Relaxed structures from a DFT study of AlH2(N(CH3)3) adsorbed on Al/Co-terminated CoAl(110)

They can include metastable forms and reference structures, such as a clean host or a free molecule. Learned potentials proposed many of the starting structures, and made any amorphous part.

A slab (Al33C3Co32H11N), relaxed in rev-vdW-DF2 with the first 32 atoms held:
80
Lattice="9.8332 0 0 -3.2777 9.2708 0 0 0 25" pbc="T T F"
Al 0 0 6
Co 2.458 0 6
Al 4.917 0 6
Co 7.375 0 6
Co -0.819 2.318 6
Al 1.639 2.318 6
Co 4.097 2.318 6
Al 6.555 2.318 6
Al -1.639 4.635 6
Co 0.819 4.635 6
Al 3.278 4.635 6
Co 5.736 4.635 6
Co -2.458 6.953 6
Al 0 6.953 6
Co 2.458 6.953 6
Al 4.917 6.953 6
Co 0.819 1.159 8.007
Al 3.278 1.159 8.007
Co 5.736 1.159 8.007
Al 8.194 1.159 8.007
Al 0 3.477 8.007
Co 2.458 3.477 8.007
Al 4.917 3.477 8.007
Co 7.375 3.477 8.007
Co -0.819 5.794 8.007
Al 1.639 5.794 8.007
Co 4.097 5.794 8.007
Al 6.555 5.794 8.007
Al -1.639 8.112 8.007
Co 0.819 8.112 8.007
Al 3.278 8.112 8.007
Co 5.736 8.112 8.007
Al 0.012 0.017 10.018
Co 2.456 0.003 9.995
Al 4.909 0.005 10.014
Co -0.816 2.317 9.994
Al 1.638 2.318 10.023
Co 4.093 2.319 9.995
Al 6.556 2.317 10.011
Al -1.632 4.631 10.013
Co 0.822 4.633 9.994
Al 3.266 4.619 10.018
Co 5.713 4.646 10.01
Co 2.478 6.933 10.013
Al 0 6.953 10.011
Al 4.917 6.952 10.031
Co 7.357 6.972 10.011
Co 4.122 9.259 10.014
Co 5.725 1.183 11.944
Co 7.381 3.459 11.941
Co -0.801 5.794 11.941
Co 0.793 8.114 11.943
Co 0.827 1.174 11.955
Co 2.446 3.464 11.955
Al 6.634 5.74 12.035
Al 3.189 8.175 12.034
Al 8.17 1.188 12.105
Al 4.938 3.451 12.102
Al 1.604 5.807 12.105
Co 4.067 5.75 12.065
Al -1.607 8.1 12.104
Co 5.769 8.156 12.065
Al 3.28 1.157 12.151
Al -0.007 3.481 12.152
H 3.879 5.323 13.543
H 6.1 8.497 13.538
Al 4.875 6.987 13.743
N 4.85 6.959 15.742
H 5.599 4.971 15.767
H 3.244 5.57 15.809
H 6.85 6.244 15.814
H 2.752 7.286 15.826
H 6.194 8.593 15.929
H 4.467 9.041 15.902
C 5.857 5.954 16.185
C 3.489 6.564 16.205
C 5.194 8.306 16.277
H 5.871 5.9 17.286
H 3.466 6.547 17.307
H 5.17 8.282 17.378

A slab (Al33C3Co32H11N), relaxed in rev-vdW-DF2 with the first 32 atoms held:
80
Lattice="9.8332 0 0 -3.2777 9.2708 0 0 0 25" pbc="T T F"
Al 0 0 6
Co 2.458 0 6
Al 4.917 0 6
Co 7.375 0 6
Co -0.819 2.318 6
Al 1.639 2.318 6
Co 4.097 2.318 6
Al 6.555 2.318 6
Al -1.639 4.635 6
Co 0.819 4.635 6
Al 3.278 4.635 6
Co 5.736 4.635 6
Co -2.458 6.953 6
Al 0 6.953 6
Co 2.458 6.953 6
Al 4.917 6.953 6
Co 0.819 1.159 8.007
Al 3.278 1.159 8.007
Co 5.736 1.159 8.007
Al 8.194 1.159 8.007
Al 0 3.477 8.007
Co 2.458 3.477 8.007
Al 4.917 3.477 8.007
Co 7.375 3.477 8.007
Co -0.819 5.794 8.007
Al 1.639 5.794 8.007
Co 4.097 5.794 8.007
Al 6.555 5.794 8.007
Al -1.639 8.112 8.007
Co 0.819 8.112 8.007
Al 3.278 8.112 8.007
Co 5.736 8.112 8.007
Co 2.435 0.012 10.014
Co -0.801 2.297 10.01
Al 1.64 2.317 10.031
Co 4.078 2.336 10.014
Al 6.555 2.318 10.012
Co 0.845 4.624 10.009
Co 5.733 4.639 9.995
Al 8.186 4.641 10.013
Al 3.29 4.651 10.019
Al 0 6.954 10.011
Co 2.461 6.952 9.994
Al 4.916 6.954 10.023
Co 7.371 6.955 9.995
Al 1.645 9.267 10.014
Co 4.099 9.268 9.994
Al 6.544 9.254 10.018
Co 5.755 1.159 11.942
Co 7.35 3.479 11.943
Co -0.83 5.816 11.942
Co 0.826 8.094 11.942
Al 3.356 1.103 12.047
Al -0.088 3.538 12.02
Co 4.106 5.81 11.955
Co 5.725 8.099 11.955
Co 0.789 1.113 12.066
Al 8.16 1.172 12.103
Co 2.49 3.519 12.067
Al 4.95 3.465 12.105
Al 1.616 5.822 12.101
Al -1.617 8.084 12.105
Al 6.559 5.792 12.152
Al 3.272 8.117 12.151
H 0.553 0.705 13.541
H 2.793 3.855 13.552
Al 1.579 2.353 13.745
H 0.274 4.365 15.504
H -0.716 2.132 15.662
N 1.363 2.552 15.725
H 2.036 4.569 15.699
H 0.324 0.711 15.95
H 3.464 2.627 16.012
C 1.163 3.998 16.038
H 2.749 0.992 16.123
C 0.18 1.773 16.187
C 2.603 2.051 16.379
H 1.028 4.121 17.125
H 0.056 1.904 17.275
H 2.521 2.162 17.473

A slab (Al33C3Co32H11N), relaxed in rev-vdW-DF2 with the first 32 atoms held:
80
Lattice="9.8332 0 0 -3.2777 9.2708 0 0 0 25" pbc="T T F"
Al 0 0 6
Co 2.458 0 6
Al 4.917 0 6
Co 7.375 0 6
Co -0.819 2.318 6
Al 1.639 2.318 6
Co 4.097 2.318 6
Al 6.555 2.318 6
Al -1.639 4.635 6
Co 0.819 4.635 6
Al 3.278 4.635 6
Co 5.736 4.635 6
Co -2.458 6.953 6
Al 0 6.953 6
Co 2.458 6.953 6
Al 4.917 6.953 6
Co 0.819 1.159 8.007
Al 3.278 1.159 8.007
Co 5.736 1.159 8.007
Al 8.194 1.159 8.007
Al 0 3.477 8.007
Co 2.458 3.477 8.007
Al 4.917 3.477 8.007
Co 7.375 3.477 8.007
Co -0.819 5.794 8.007
Al 1.639 5.794 8.007
Co 4.097 5.794 8.007
Al 6.555 5.794 8.007
Al -1.639 8.112 8.007
Co 0.819 8.112 8.007
Al 3.278 8.112 8.007
Co 5.736 8.112 8.007
Al 0 0 10.031
Co 2.439 0.019 10.013
Al 4.916 0 10.011
Co -0.795 2.306 10.011
Al 1.651 2.334 10.018
Co 4.095 2.321 9.995
Al 6.548 2.323 10.013
Al -1.639 4.636 10.011
Co 0.823 4.634 9.994
Al 3.278 4.636 10.023
Co 5.733 4.637 9.995
Al 0.006 6.948 10.014
Al 4.905 6.936 10.017
Co 2.461 6.95 9.994
Co 7.351 6.965 10.013
Co 4.116 9.251 10.011
Co 5.714 1.161 11.943
Co 7.366 3.496 11.941
Co -0.81 5.774 11.943
Co 0.841 8.11 11.942
Al 8.111 1.217 12.031
Co 2.469 3.491 11.955
Co 4.088 5.781 11.955
Al -1.556 8.053 12.04
Al 3.312 1.146 12.103
Co 0.85 1.202 12.066
Al -0.023 3.504 12.101
Al 6.58 5.766 12.105
Al 3.243 8.126 12.104
Co 5.703 8.066 12.065
Al 4.921 3.474 12.152
Al 1.635 5.798 12.151
H 1.112 1.576 13.548
H 5.424 7.668 13.532
Al 9.82 -0.001 13.743
N 9.789 0.11 15.741
H 8.21 1.536 15.707
H 0.019 2.234 15.686
H 1.965 0.794 15.796
H -1.505 8.293 15.921
H 4.648 8.382 15.923
H 6.079 7.32 16.012
C 9.226 1.44 16.115
C -1.921 9.262 16.233
C 5.67 8.294 16.312
H 9.2 1.534 17.214
H 1.37 0.067 17.333
H 5.661 8.374 17.412

A slab (Al33C3Co32H11N), relaxed in rev-vdW-DF2 with the first 32 atoms held:
80
Lattice="9.8332 0 0 -3.2777 9.2708 0 0 0 25" pbc="T T F"
Al 0 0 6
Co 2.458 0 6
Al 4.917 0 6
Co 7.375 0 6
Co -0.819 2.318 6
Al 1.639 2.318 6
Co 4.097 2.318 6
Al 6.555 2.318 6
Al -1.639 4.635 6
Co 0.819 4.635 6
Al 3.278 4.635 6
Co 5.736 4.635 6
Co -2.458 6.953 6
Al 0 6.953 6
Co 2.458 6.953 6
Al 4.917 6.953 6
Co 0.819 1.159 8.007
Al 3.278 1.159 8.007
Co 5.736 1.159 8.007
Al 8.194 1.159 8.007
Al 0 3.477 8.007
Co 2.458 3.477 8.007
Al 4.917 3.477 8.007
Co 7.375 3.477 8.007
Co -0.819 5.794 8.007
Al 1.639 5.794 8.007
Co 4.097 5.794 8.007
Al 6.555 5.794 8.007
Al -1.639 8.112 8.007
Co 0.819 8.112 8.007
Al 3.278 8.112 8.007
Co 5.736 8.112 8.007
Co 2.433 0.012 10.011
Co -0.801 2.299 10.012
Al 1.638 2.318 10.031
Co 4.078 2.338 10.011
Al 6.556 2.318 10.011
Co 0.843 4.624 10.013
Co 5.734 4.638 9.994
Al 8.188 4.64 10.014
Al 3.289 4.652 10.018
Al 0 6.953 10.011
Co 2.462 6.952 9.995
Al 4.917 6.953 10.023
Co 7.372 6.954 9.994
Al 1.646 9.265 10.013
Co 4.1 9.268 9.995
Al 6.543 9.255 10.018
Co 5.761 1.156 11.943
Co 7.355 3.477 11.942
Co -0.827 5.813 11.942
Co 0.83 8.089 11.943
Al 3.365 1.097 12.027
Al -0.078 3.533 12.042
Co 4.108 5.807 11.955
Co 5.727 8.096 11.955
Co 0.787 1.116 12.065
Al 8.161 1.171 12.103
Co 2.489 3.522 12.065
Al 4.951 3.463 12.104
Al 1.616 5.822 12.105
Al -1.615 8.084 12.102
Al 6.561 5.79 12.151
Al 3.274 8.114 12.152
H 0.473 0.781 13.546
H 2.722 3.934 13.539
Al 1.688 2.288 13.743
H 2.931 0.359 15.638
H 1.165 0.122 15.728
N 1.794 2.152 15.736
H 3.862 2.622 15.788
H -0.32 2.037 15.892
H 0.35 3.69 15.995
H 2.773 4.024 15.967
C 2.004 0.722 16.104
C 2.927 2.974 16.245
C 0.503 2.644 16.294
H 2.071 0.632 17.201
H 2.987 2.879 17.342
H 0.519 2.568 17.394
